Relaxed structures: GaTaO4

The Ga and Ta atoms of GaTaO4 were arranged in different patterns on the sites that they share. All patterns used one cell of 24 atoms with 8 of these sites, and the atoms and the lattice relaxed.

GaTaO4 (P1), relaxed in HSE06 (VASP):
24
Lattice="-4.6137 0.0338 -4.9621 4.6345 -0.0566 -4.9779 4.6792 -5.6618 -0.0208" pbc="T T T"
Ta 2.466 -3.898 -8.713
Ta 0.151 -0.962 -8.685
O 5.707 -5.097 -7.857
O 1.307 -2.242 -7.837
O 3.427 -3.534 -7.073
O -1.039 -0.703 -7.091
Ga 4.653 -4.782 -6.16
Ta 2.332 -1.918 -6.098
O 5.93 -3.567 -5.362
O 1.335 -3.538 -5.385
O 1.083 -0.727 -5.375
O -3.511 -0.701 -5.344
O 3.639 -5.116 -4.602
O 8.28 -5.121 -4.62
O -1.272 -2.23 -4.577
O 3.437 -2.213 -4.533
Ga 2.392 -4.004 -3.8
Ga -0.089 -0.914 -3.731
O 5.75 -5.009 -2.916
O 1.19 -2.11 -2.871
O 3.35 -3.529 -2.136
O -1.073 -0.692 -2.027
Ga 4.671 -4.705 -1.353
Ta 2.296 -2.022 -1.387

GaTaO4 (P1), relaxed in PBEsol (VASP):
24
Lattice="-4.6119 0.0299 -4.9645 4.6355 -0.0458 -4.9829 4.6699 -5.6511 -0.0182" pbc="T T T"
Ta 2.46 -3.888 -8.718
Ta 0.147 -0.958 -8.688
O 5.704 -5.08 -7.851
O 1.306 -2.247 -7.842
O 3.43 -3.514 -7.075
O -1.043 -0.685 -7.099
Ga 4.645 -4.762 -6.155
Ta 2.331 -1.912 -6.107
O 1.32 -3.523 -5.391
O 5.918 -3.54 -5.358
O -3.512 -0.69 -5.353
O 1.077 -0.707 -5.376
O 3.615 -5.105 -4.603
O 8.271 -5.11 -4.632
O -1.265 -2.229 -4.584
O 3.437 -2.215 -4.534
Ga 2.373 -3.978 -3.791
Ga -0.084 -0.912 -3.736
O 5.748 -5.013 -2.919
O 1.194 -2.127 -2.884
O 3.358 -3.519 -2.131
O -1.071 -0.693 -2.033
Ta 2.301 -2.012 -1.379
Ga 4.67 -4.706 -1.349

GaTaO4 (Pnc2), relaxed in HSE06 (VASP):
{"group": "Pnc2", "cell": {"a": 4.943, "b": 4.636, "c": 5.58}, "sites": [["Ga", "2a", 0, 0, 0.6628], ["O", "4c", 0.1777, 0.7283, 0.8819], ["O", "4c", 0.3305, 0.2248, 0.6068], ["Ta", "2b", 0.5, 0, 0.31]]}

GaTaO4 (Pnc2), relaxed in PBEsol (VASP):
{"group": "Pnc2", "cell": {"a": 4.948, "b": 4.645, "c": 5.572}, "sites": [["Ga", "2a", 0, 0, 0.1635], ["O", "4c", 0.1777, 0.2292, 0.8837], ["O", "4c", 0.3296, 0.724, 0.6054], ["Ta", "2b", 0.5, 0, 0.8086]]}

GaTaO4 (Pnc2), relaxed in r2SCAN (VASP):
{"group": "Pnc2", "cell": {"a": 4.95, "b": 4.645, "c": 5.586}, "sites": [["Ga", "2a", 0, 0, 0.1627], ["O", "4c", 0.1773, 0.2291, 0.8832], ["O", "4c", 0.3294, 0.7247, 0.6062], ["Ta", "2b", 0.5, 0, 0.8087]]}

GaTaO4 (P21212), relaxed in HSE06 (VASP):
{"group": "P2_12_12", "cell": {"a": 4.636, "b": 4.941, "c": 5.65}, "sites": [["Ga", "2a", 0, 0, 0.5583], ["O", "4c", 0.221, 0.6763, 0.637], ["O", "4c", 0.2369, 0.1719, 0.8711], ["Ta", "2b", 0, 0.5, 0.9013]]}

GaTaO4 (P21212), relaxed in PBEsol (VASP):
{"group": "P2_12_12", "cell": {"a": 4.629, "b": 4.956, "c": 5.636}, "sites": [["Ga", "2a", 0, 0, 0.5618], ["O", "4c", 0.2247, 0.6759, 0.6384], ["O", "4c", 0.2354, 0.1704, 0.8678], ["Ta", "2b", 0, 0.5, 0.901]]}

GaTaO4 (P21212), relaxed in r2SCAN (VASP):
{"group": "P2_12_12", "cell": {"a": 4.624, "b": 4.978, "c": 5.626}, "sites": [["Ga", "2a", 0, 0, 0.5659], ["O", "4c", 0.225, 0.6746, 0.6371], ["O", "4c", 0.2339, 0.1693, 0.8684], ["Ta", "2b", 0, 0.5, 0.899]]}
